Relaxed structures from a DFT study of the etch step (*Si)2(*SiH)SiF + HF(g) + HF(g) → (*Si)(*SiH)SiF2 + *SiH + HF(g) (HF breaking the Si-Si back bond, with a second HF as the proton's relay) on Si(100)-(2×1), with one H on each dimer atom

They can include metastable forms and reference structures, such as a clean host or a free molecule. Learned potentials proposed many of the starting structures, and made any amorphous part.

A slab (F3H25Si56), relaxed in r2SCAN+rVV10 with the first 32 atoms held:
84
Lattice="10.8715 0 0 0 10.8715 0 0 0 25" pbc="T T F"
H 0.806 0.806 6.005
H 6.239 0.804 6
H 1.912 1.912 6.005
H 7.35 1.914 6
H 3.524 3.524 6.005
H 8.957 3.522 6
H 4.63 4.63 6.005
H 10.068 4.632 6
H 0.804 6.239 6
H 6.242 6.242 6.005
H 7.348 7.348 6.005
H 1.914 7.35 6
H 3.522 8.957 6
H 8.959 8.959 6.005
H 4.632 10.068 6
H 10.066 10.066 6.005
Si 0 0 6.928
Si 5.436 0 6.928
Si 2.718 2.718 6.928
Si 8.154 2.718 6.928
Si 0 5.436 6.928
Si 5.436 5.436 6.928
Si 2.718 8.154 6.928
Si 8.154 8.154 6.928
Si 4.077 1.359 8.287
Si 9.513 1.359 8.287
Si 1.359 4.077 8.287
Si 6.795 4.077 8.287
Si 4.077 6.795 8.287
Si 9.513 6.795 8.287
Si 1.359 9.513 8.287
Si 6.795 9.513 8.287
Si 8.132 0.022 9.643
Si 5.461 2.693 9.643
Si 10.85 2.741 9.641
Si 8.172 5.415 9.644
Si 2.695 5.46 9.644
Si 0.024 8.132 9.643
Si 5.411 8.176 9.643
Si 2.741 10.848 9.644
Si 1.357 1.358 10.917
Si 4.08 4.079 10.915
Si 6.788 6.794 10.923
Si 9.514 9.513 10.918
Si 6.794 1.354 11.084
Si 9.513 4.078 11.077
Si 1.366 6.802 11.084
Si 4.073 9.507 11.084
Si 2.728 2.713 12.227
Si 5.428 5.434 12.247
Si 8.153 8.153 12.231
Si 0.006 10.866 12.237
Si 8.16 2.714 12.476
Si 10.869 5.446 12.471
Si 2.716 8.16 12.499
Si 5.437 10.859 12.482
Si 9.589 1.281 13.719
Si 4 1.418 13.719
Si 1.42 3.997 13.704
Si 6.735 4.149 13.717
Si 9.441 6.876 13.721
Si 6.872 9.428 13.728
Si 1.284 9.595 13.744
Si 4.157 6.737 13.752
Si 0.506 2.214 14.937
Si 4.959 3.192 14.923
Si 3.252 4.883 14.879
Si 7.662 5.935 14.941
Si 10.361 8.666 14.948
Si 8.658 10.366 14.942
Si 2.208 0.518 14.957
Si 5.964 7.637 14.965
F 2.827 8.343 16.13
H 0.126 2.612 16.325
H 5.292 2.853 16.339
H 8.049 5.55 16.331
H 10.716 8.283 16.345
H 8.277 10.748 16.334
H 2.581 0.189 16.36
H 5.618 8.009 16.364
F 2.841 5.183 16.455
H 2.397 7.961 16.88
H 2.113 6.157 17.493
F 1.783 6.916 17.948

A slab (F3H25Si56), relaxed in r2SCAN+rVV10 with the first 32 atoms held:
84
Lattice="10.8715 0 0 0 10.8715 0 0 0 25" pbc="T T F"
H 0.806 0.806 6.005
H 6.239 0.804 6
H 1.912 1.912 6.005
H 7.35 1.914 6
H 3.524 3.524 6.005
H 8.957 3.522 6
H 4.63 4.63 6.005
H 10.068 4.632 6
H 0.804 6.239 6
H 6.242 6.242 6.005
H 7.348 7.348 6.005
H 1.914 7.35 6
H 3.522 8.957 6
H 8.959 8.959 6.005
H 4.632 10.068 6
H 10.066 10.066 6.005
Si 0 0 6.928
Si 5.436 0 6.928
Si 2.718 2.718 6.928
Si 8.154 2.718 6.928
Si 0 5.436 6.928
Si 5.436 5.436 6.928
Si 2.718 8.154 6.928
Si 8.154 8.154 6.928
Si 4.077 1.359 8.287
Si 9.513 1.359 8.287
Si 1.359 4.077 8.287
Si 6.795 4.077 8.287
Si 4.077 6.795 8.287
Si 9.513 6.795 8.287
Si 1.359 9.513 8.287
Si 6.795 9.513 8.287
Si 8.131 0.021 9.644
Si 5.462 2.692 9.643
Si 10.847 2.745 9.642
Si 8.173 5.415 9.644
Si 2.693 5.459 9.642
Si 0.022 8.131 9.644
Si 5.414 8.176 9.644
Si 2.741 10.85 9.642
Si 1.358 1.361 10.913
Si 4.078 4.076 10.912
Si 6.795 6.797 10.925
Si 9.51 9.509 10.92
Si 6.798 1.356 11.086
Si 9.509 4.079 11.082
Si 1.357 6.793 11.083
Si 4.08 9.515 11.08
Si 10.87 0.004 12.226
Si 2.728 2.712 12.229
Si 5.434 5.428 12.235
Si 8.161 8.146 12.247
Si 8.157 2.716 12.485
Si 10.861 5.442 12.484
Si 2.715 8.161 12.475
Si 5.443 10.864 12.488
Si 9.591 1.279 13.725
Si 4.005 1.426 13.725
Si 1.416 3.988 13.706
Si 6.726 4.155 13.724
Si 4.16 6.741 13.721
Si 6.878 9.431 13.735
Si 1.28 9.593 13.712
Si 9.441 6.87 13.753
Si 2.215 0.499 14.94
Si 0.512 2.199 14.947
Si 4.944 3.212 14.941
Si 3.237 4.91 14.867
Si 7.65 5.931 14.964
Si 5.954 7.64 14.96
Si 10.377 8.671 14.953
Si 8.667 10.365 14.953
H 2.592 0.116 16.332
H 0.142 2.579 16.339
H 5.557 8.02 16.347
H 10.794 8.338 16.341
H 8.29 10.75 16.344
H 5.281 2.873 16.354
F 2.756 5.324 16.399
H 8.002 5.523 16.352
F 0.216 5.477 16.627
H 1.16 5.458 16.679
H 10.058 6.415 17.627
F 9.442 6.941 18.09

A slab (F3H25Si56), relaxed in r2SCAN+rVV10 with the first 32 atoms held:
84
Lattice="10.8715 0 0 0 10.8715 0 0 0 25" pbc="T T F"
H 0.806 0.806 6.005
H 6.239 0.804 6
H 1.912 1.912 6.005
H 7.35 1.914 6
H 3.524 3.524 6.005
H 8.957 3.522 6
H 4.63 4.63 6.005
H 10.068 4.632 6
H 0.804 6.239 6
H 6.242 6.242 6.005
H 7.348 7.348 6.005
H 1.914 7.35 6
H 3.522 8.957 6
H 8.959 8.959 6.005
H 4.632 10.068 6
H 10.066 10.066 6.005
Si 0 0 6.928
Si 5.436 0 6.928
Si 2.718 2.718 6.928
Si 8.154 2.718 6.928
Si 0 5.436 6.928
Si 5.436 5.436 6.928
Si 2.718 8.154 6.928
Si 8.154 8.154 6.928
Si 4.077 1.359 8.287
Si 9.513 1.359 8.287
Si 1.359 4.077 8.287
Si 6.795 4.077 8.287
Si 4.077 6.795 8.287
Si 9.513 6.795 8.287
Si 1.359 9.513 8.287
Si 6.795 9.513 8.287
Si 8.132 0.021 9.645
Si 5.461 2.692 9.641
Si 10.848 2.743 9.644
Si 8.175 5.414 9.643
Si 2.693 5.461 9.644
Si 0.022 8.132 9.644
Si 5.412 8.176 9.644
Si 2.74 10.851 9.642
Si 1.357 1.359 10.918
Si 4.077 4.073 10.911
Si 6.796 6.796 10.921
Si 9.513 9.512 10.923
Si 6.797 1.358 11.084
Si 9.514 4.083 11.082
Si 1.356 6.796 11.085
Si 4.072 9.512 11.08
Si 2.723 2.717 12.231
Si 5.441 5.423 12.229
Si 8.161 8.146 12.243
Si 0.006 10.867 12.238
Si 8.163 2.716 12.479
Si 10.865 5.445 12.489
Si 2.707 8.164 12.484
Si 5.433 10.867 12.479
Si 9.594 1.285 13.722
Si 3.999 1.424 13.72
Si 1.418 3.995 13.715
Si 6.733 4.149 13.722
Si 4.15 6.723 13.705
Si 6.875 9.443 13.722
Si 1.28 9.591 13.744
Si 9.445 6.878 13.75
Si 0.51 2.209 14.95
Si 4.954 3.199 14.93
Si 3.25 4.895 14.877
Si 5.958 7.629 14.915
Si 8.662 10.372 14.943
Si 2.211 0.51 14.953
Si 7.661 5.929 14.957
Si 10.364 8.671 14.971
H 2.596 0.16 16.349
H 0.132 2.591 16.34
H 5.295 2.858 16.343
H 5.547 8.003 16.316
H 8.269 10.76 16.33
F 2.826 5.285 16.418
F 0.211 5.592 16.365
H 8.005 5.56 16.359
F 2.789 8.186 16.363
H 10.723 8.331 16.373
H 3.703 8.032 16.457
H 1.124 5.595 16.569

A slab (F3H25Si56), relaxed in r2SCAN+rVV10 with the first 32 atoms held:
84
Lattice="10.8715 0 0 0 10.8715 0 0 0 25" pbc="T T F"
H 0.806 0.806 6.005
H 6.239 0.804 6
H 1.912 1.912 6.005
H 7.35 1.914 6
H 3.524 3.524 6.005
H 8.957 3.522 6
H 4.63 4.63 6.005
H 10.068 4.632 6
H 0.804 6.239 6
H 6.242 6.242 6.005
H 7.348 7.348 6.005
H 1.914 7.35 6
H 3.522 8.957 6
H 8.959 8.959 6.005
H 4.632 10.068 6
H 10.066 10.066 6.005
Si 0 0 6.928
Si 5.436 0 6.928
Si 2.718 2.718 6.928
Si 8.154 2.718 6.928
Si 0 5.436 6.928
Si 5.436 5.436 6.928
Si 2.718 8.154 6.928
Si 8.154 8.154 6.928
Si 4.077 1.359 8.287
Si 9.513 1.359 8.287
Si 1.359 4.077 8.287
Si 6.795 4.077 8.287
Si 4.077 6.795 8.287
Si 9.513 6.795 8.287
Si 1.359 9.513 8.287
Si 6.795 9.513 8.287
Si 8.132 0.022 9.643
Si 5.46 2.693 9.643
Si 10.849 2.741 9.641
Si 8.172 5.415 9.644
Si 2.695 5.46 9.644
Si 0.024 8.132 9.643
Si 5.411 8.176 9.644
Si 2.741 10.848 9.644
Si 1.357 1.358 10.917
Si 4.08 4.079 10.915
Si 6.788 6.794 10.924
Si 9.514 9.513 10.918
Si 6.794 1.354 11.083
Si 9.513 4.078 11.077
Si 1.366 6.802 11.084
Si 4.073 9.507 11.084
Si 2.727 2.713 12.228
Si 5.428 5.434 12.247
Si 8.154 8.153 12.232
Si 0.006 10.866 12.236
Si 8.16 2.714 12.475
Si 10.869 5.446 12.472
Si 2.716 8.16 12.5
Si 5.437 10.859 12.482
Si 9.59 1.281 13.719
Si 4 1.418 13.719
Si 1.42 3.998 13.705
Si 6.735 4.149 13.716
Si 9.442 6.876 13.722
Si 6.872 9.429 13.728
Si 1.284 9.596 13.744
Si 4.157 6.737 13.752
Si 0.505 2.214 14.937
Si 4.96 3.192 14.923
Si 3.253 4.882 14.879
Si 7.662 5.934 14.941
Si 10.362 8.666 14.949
Si 8.658 10.366 14.942
Si 2.208 0.518 14.957
Si 5.964 7.637 14.964
F 2.827 8.345 16.117
H 0.124 2.612 16.325
H 5.291 2.856 16.34
H 8.047 5.548 16.331
H 10.717 8.284 16.346
H 8.278 10.748 16.334
H 2.581 0.191 16.36
H 5.619 8.009 16.364
F 2.844 5.178 16.457
H 2.426 7.962 16.882
H 2.167 6.165 17.512
F 1.856 6.927 17.976

A slab (F2H24Si56), relaxed in r2SCAN+rVV10 with the first 32 atoms held:
82
Lattice="10.8715 0 0 0 10.8715 0 0 0 25" pbc="T T F"
H 0.806 0.806 6.006
H 6.239 0.804 6
H 1.912 1.912 6.006
H 7.35 1.914 6
H 3.524 3.524 6.006
H 8.957 3.522 6
H 4.63 4.63 6.006
H 10.068 4.632 6
H 0.804 6.239 6
H 6.242 6.242 6.006
H 7.348 7.348 6.006
H 1.914 7.35 6
H 3.522 8.957 6
H 8.959 8.959 6.006
H 4.632 10.068 6
H 10.066 10.066 6.006
Si 0 0 6.928
Si 5.436 0 6.928
Si 2.718 2.718 6.928
Si 8.154 2.718 6.928
Si 0 5.436 6.928
Si 5.436 5.436 6.928
Si 2.718 8.154 6.928
Si 8.154 8.154 6.928
Si 4.077 1.359 8.287
Si 9.513 1.359 8.287
Si 1.359 4.077 8.287
Si 6.795 4.077 8.287
Si 4.077 6.795 8.287
Si 9.513 6.795 8.287
Si 1.359 9.513 8.287
Si 6.795 9.513 8.287
Si 2.728 0.008 9.636
Si 8.129 0.023 9.643
Si 5.449 2.694 9.646
Si 2.692 5.455 9.645
Si 0.024 8.117 9.643
Si 5.419 8.172 9.636
Si 10.854 2.743 9.655
Si 8.195 5.405 9.651
Si 4.056 4.064 10.931
Si 6.803 6.783 10.911
Si 9.508 9.5 10.904
Si 1.364 1.381 10.955
Si 4.083 9.547 11.03
Si 6.789 1.364 11.082
Si 9.541 4.079 11.116
Si 1.36 6.784 11.093
Si 5.433 5.421 12.214
Si 8.159 8.136 12.232
Si 10.857 10.861 12.217
Si 2.726 2.73 12.316
Si 2.713 8.221 12.405
Si 8.141 2.724 12.483
Si 5.437 10.854 12.471
Si 0.041 5.426 12.561
Si 4.189 6.838 13.589
Si 9.537 1.235 13.692
Si 6.699 4.158 13.73
Si 9.429 6.859 13.745
Si 6.863 9.41 13.717
Si 1.266 9.578 13.705
Si 4.009 1.377 13.751
Si 1.423 3.941 13.879
H 3.253 5.928 14.305
Si 10.359 8.654 14.946
Si 8.637 10.338 14.938
Si 2.182 0.463 14.958
Si 0.417 2.106 14.951
Si 5.067 3.057 15.018
Si 7.624 5.943 14.96
Si 5.922 7.647 14.951
Si 3.055 4.177 15.64
H 2.547 0.056 16.344
H 10.856 2.438 16.337
H 5.639 2.521 16.291
H 5.499 8.036 16.325
H 10.751 8.293 16.34
H 8.263 10.738 16.327
H 7.989 5.561 16.355
F 3.147 5.506 16.524
F 2.55 3.133 16.762

A slab (F2H24Si56), relaxed in r2SCAN+rVV10 with the first 32 atoms held:
82
Lattice="10.8715 0 0 0 10.8715 0 0 0 25" pbc="T T F"
H 0.806 0.806 6.005
H 6.239 0.804 6
H 1.912 1.912 6.005
H 7.35 1.914 6
H 3.524 3.524 6.005
H 8.957 3.522 6
H 4.63 4.63 6.005
H 10.068 4.632 6
H 0.804 6.239 6
H 6.242 6.242 6.005
H 7.348 7.348 6.005
H 1.914 7.35 6
H 3.522 8.957 6
H 8.959 8.959 6.005
H 4.632 10.068 6
H 10.066 10.066 6.005
Si 0 0 6.928
Si 5.436 0 6.928
Si 2.718 2.718 6.928
Si 8.154 2.718 6.928
Si 0 5.436 6.928
Si 5.436 5.436 6.928
Si 2.718 8.154 6.928
Si 8.154 8.154 6.928
Si 4.077 1.359 8.287
Si 9.513 1.359 8.287
Si 1.359 4.077 8.287
Si 6.795 4.077 8.287
Si 4.077 6.795 8.287
Si 9.513 6.795 8.287
Si 1.359 9.513 8.287
Si 6.795 9.513 8.287
Si 8.13 0.027 9.642
Si 5.459 2.706 9.646
Si 10.854 2.736 9.635
Si 8.147 5.425 9.635
Si 2.699 5.462 9.645
Si 0.036 8.131 9.642
Si 2.75 10.829 9.649
Si 5.411 8.171 9.654
Si 1.369 1.349 10.906
Si 4.089 4.099 10.929
Si 9.525 9.517 10.902
Si 9.479 4.072 11.03
Si 6.772 6.788 10.952
Si 6.791 1.365 11.08
Si 1.371 6.795 11.091
Si 4.074 9.484 11.115
Si 2.731 2.719 12.207
Si 8.164 8.169 12.212
Si 0.016 10.866 12.228
Si 5.423 5.428 12.313
Si 10.805 5.443 12.402
Si 5.43 0.013 12.48
Si 8.171 2.718 12.47
Si 2.728 8.114 12.558
Si 1.318 3.963 13.581
Si 9.615 1.293 13.712
Si 3.994 1.455 13.724
Si 6.774 4.148 13.749
Si 9.446 6.888 13.7
Si 6.919 9.49 13.688
Si 1.293 9.598 13.74
Si 4.214 6.734 13.873
H 2.243 4.897 14.284
Si 0.509 2.234 14.945
Si 6.047 7.739 14.947
Si 10.371 8.668 14.94
Si 8.688 10.39 14.933
Si 2.21 0.53 14.953
Si 5.09 3.09 15.01
Si 7.69 5.973 14.953
Si 3.97 5.104 15.63
H 2.594 0.163 16.348
H 5.622 2.517 16.283
H 0.118 2.656 16.32
H 8.098 5.609 16.339
H 5.71 8.17 16.332
H 10.735 8.275 16.333
H 8.289 10.764 16.321
F 2.635 5.012 16.507
F 5.011 5.607 16.756
